Relaxed surfaces of IrIn3 (P42/mnm)

Miller indices refer to the conventional cell with roughly a = 7.0 Å, c = 7.2 Å. A slab's termination, or an adsorbate's site, needn't be the most stable one. Unless it was free, the lattice is the bulk crystal's, which may come from another functional.

A (111) slab with H added as an adsorbate (1 H, 24 In and 8 Ir atoms), relaxed in RPBE with the first 18 atoms held:
33
Lattice="10.1247 0 0 5.0623 8.9702 0 0 0 22.6983" pbc="T T F"
In 2.5 1.661 5.948
In 9.776 2.788 6.117
In 6.698 7.522 6.916
In 13.541 7.594 7.006
In 5.312 2.496 7.331
Ir 5.082 5.364 7.354
In 12.641 4.495 7.535
In 7.642 4.606 7.687
Ir 3.496 0.206 8.039
In 10.166 6.88 8.04
Ir 6.618 0.205 8.19
Ir 10.148 4.2 8.739
In 1.647 1.837 9.238
In 8.543 1.819 9.171
In 5.014 5.542 9.947
In 12.654 7.733 10.147
In 7.591 7.75 10.051
In 5.014 0.971 10.251
In 11.785 4.677 10.93
In 8.485 4.667 10.956
Ir 10.14 2.32 11.522
Ir 6.618 6.293 12.001
Ir 13.611 6.269 12.17
In 5.099 8.575 12.206
In 7.645 1.823 12.489
In 2.51 1.974 12.658
In 5.294 3.998 12.81
Ir 5.075 1.163 12.977
In 8.479 7.824 13.23
In 11.669 7.859 13.247
In 9.985 4.2 13.775
In 12.804 4.954 14.455
H 5.067 1.33 14.593

A (111) slab with H added as an adsorbate (1 H, 24 In and 8 Ir atoms), relaxed in RPBE with the first 18 atoms held:
33
Lattice="10.1247 0 0 5.0623 8.9702 0 0 0 22.6983" pbc="T T F"
In 2.5 1.661 5.948
In 9.776 2.788 6.117
In 6.698 7.522 6.916
In 13.541 7.594 7.006
In 5.312 2.496 7.331
Ir 5.082 5.364 7.354
In 12.641 4.495 7.535
In 7.642 4.606 7.687
Ir 3.496 0.206 8.039
In 10.166 6.88 8.04
Ir 6.618 0.205 8.19
Ir 10.148 4.2 8.739
In 1.647 1.837 9.238
In 8.543 1.819 9.171
In 5.014 5.542 9.947
In 12.654 7.733 10.147
In 7.591 7.75 10.051
In 5.014 0.971 10.251
In 11.751 4.713 10.947
In 8.548 4.727 10.971
Ir 10.129 2.374 11.362
In 5.077 8.712 11.993
Ir 6.589 6.337 12.111
Ir 13.66 6.33 12.17
In 2.425 2.073 12.745
In 7.695 2.052 12.679
Ir 5.065 1.227 12.834
In 5.048 3.976 12.841
H 5.095 6.495 13.12
In 8.499 8.025 13.182
In 11.769 8.032 13.267
In 8.351 4.86 14.142
In 11.759 4.878 14.112

A (111) slab with S added as an adsorbate (24 In, 8 Ir and 1 S atoms), relaxed in RPBE with the first 18 atoms held:
33
Lattice="10.1247 0 0 5.0623 8.9702 0 0 0 22.6983" pbc="T T F"
In 2.5 1.661 5.948
In 9.776 2.788 6.117
In 6.698 7.522 6.916
In 13.541 7.594 7.006
In 5.312 2.496 7.331
Ir 5.082 5.364 7.354
In 12.641 4.495 7.535
In 7.642 4.606 7.687
Ir 3.496 0.206 8.039
In 10.166 6.88 8.04
Ir 6.618 0.205 8.19
Ir 10.148 4.2 8.739
In 1.647 1.837 9.238
In 8.543 1.819 9.171
In 5.014 5.542 9.947
In 12.654 7.733 10.147
In 7.591 7.75 10.051
In 5.014 0.971 10.251
In 11.749 4.69 10.992
In 8.538 4.682 11.17
Ir 10.134 2.338 11.391
Ir 6.558 6.348 11.989
Ir 13.679 6.332 12.132
In 5.091 8.656 12.137
In 7.675 1.94 12.579
In 2.468 2.03 12.684
Ir 5.07 1.226 12.827
In 5.253 4.036 12.835
In 8.488 7.912 13.192
In 11.72 7.959 13.256
In 12.519 4.93 14.205
S 10.082 6.312 14.589
In 9.8 3.424 14.684

A (111) slab with S added as an adsorbate (24 In, 8 Ir and 1 S atoms), relaxed in RPBE with the first 18 atoms held:
33
Lattice="10.1247 0 0 5.0623 8.9702 0 0 0 22.6983" pbc="T T F"
In 2.5 1.661 5.948
In 9.776 2.788 6.117
In 6.698 7.522 6.916
In 13.541 7.594 7.006
In 5.312 2.496 7.331
Ir 5.082 5.364 7.354
In 12.641 4.495 7.535
In 7.642 4.606 7.687
Ir 3.496 0.206 8.039
In 10.166 6.88 8.04
Ir 6.618 0.205 8.19
Ir 10.148 4.2 8.739
In 1.647 1.837 9.238
In 8.543 1.819 9.171
In 5.014 5.542 9.947
In 12.654 7.733 10.147
In 7.591 7.75 10.051
In 5.014 0.971 10.251
In 8.468 4.682 10.879
In 11.713 4.691 10.999
Ir 10.125 2.32 11.414
Ir 13.615 6.279 12.135
Ir 6.702 6.352 12.116
In 5.09 8.609 12.189
In 7.682 1.992 12.574
In 2.428 2.018 12.744
Ir 5.104 1.238 12.829
In 5.083 4.004 12.862
In 8.59 8.024 13.091
In 11.772 7.982 13.263
In 9.351 4.896 13.896
In 12.407 4.892 14.321
S 6.825 5.295 14.354

A (111) slab (24 In and 8 Ir atoms), relaxed in RPBE with the first 18 atoms held:
32
Lattice="10.1247 0 0 5.0623 8.9702 0 0 0 22.6983" pbc="T T F"
In 2.5 1.661 5.948
In 9.776 2.788 6.117
In 6.698 7.522 6.916
In 13.541 7.594 7.006
In 5.312 2.496 7.331
Ir 5.082 5.364 7.354
In 12.641 4.495 7.535
In 7.642 4.606 7.687
Ir 3.496 0.206 8.039
In 10.166 6.88 8.04
Ir 6.618 0.205 8.19
Ir 10.148 4.2 8.739
In 1.647 1.837 9.238
In 8.543 1.819 9.171
In 5.014 5.542 9.947
In 12.654 7.733 10.147
In 7.591 7.75 10.051
In 5.014 0.971 10.251
In 11.77 4.681 10.949
In 8.541 4.695 11.027
Ir 10.144 2.317 11.455
Ir 6.617 6.31 12.008
Ir 13.623 6.308 12.152
In 5.104 8.606 12.155
In 7.635 1.913 12.501
In 2.511 2.023 12.659
Ir 5.076 1.15 12.84
In 5.303 4.023 12.874
In 8.476 7.891 13.191
In 11.766 7.966 13.276
In 9.78 3.688 14.092
In 12.606 4.852 14.229
